Relaxed surfaces of AgCuGeSe3 (Cc)

Miller indices refer to the conventional cell with roughly a = 7.1 Å, b = 12.2 Å, c = 7.2 Å, beta = 111.7°. A slab's termination, or an adsorbate's site, needn't be the most stable one. Unless it was free, the lattice is the bulk crystal's, which may come from another functional.

A (010) slab with H added as an adsorbate (Ag4Cu4Ge4HSe12), relaxed in RPBE with the first 16 atoms held:
25
Lattice="7.2116 0 0 -2.6282 6.7873 0 0 0 25.0887" pbc="T T F"
Se -1.337 5.787 5.719
Se 3.597 2.436 5.764
Cu 3.158 0.212 6.647
Ge 5.518 3.59 6.586
Ag 2.315 3.436 7.86
Ag -2.413 6.685 7.99
Se -0.261 2.606 8.184
Se 2.091 6.085 8.267
Se 3.644 2.415 10.33
Cu -1.253 3.404 10.32
Ge 0.968 6.621 10.312
Se -1.343 5.865 10.371
Se -0.029 2.472 12.218
Cu 0.061 0.01 12.269
Ge 2.282 3.227 12.277
Se 2.33 5.808 12.258
Se 3.385 2.604 14.345
Se -1.702 6.08 14.42
Ag -1.256 3.503 14.49
Ag 0.824 6.672 14.86
Cu 2.071 3.85 15.925
Se 0.177 2.345 16.439
Ge 4.719 6.427 16.792
Se 2.262 5.975 16.907
H -0.483 2.818 17.685
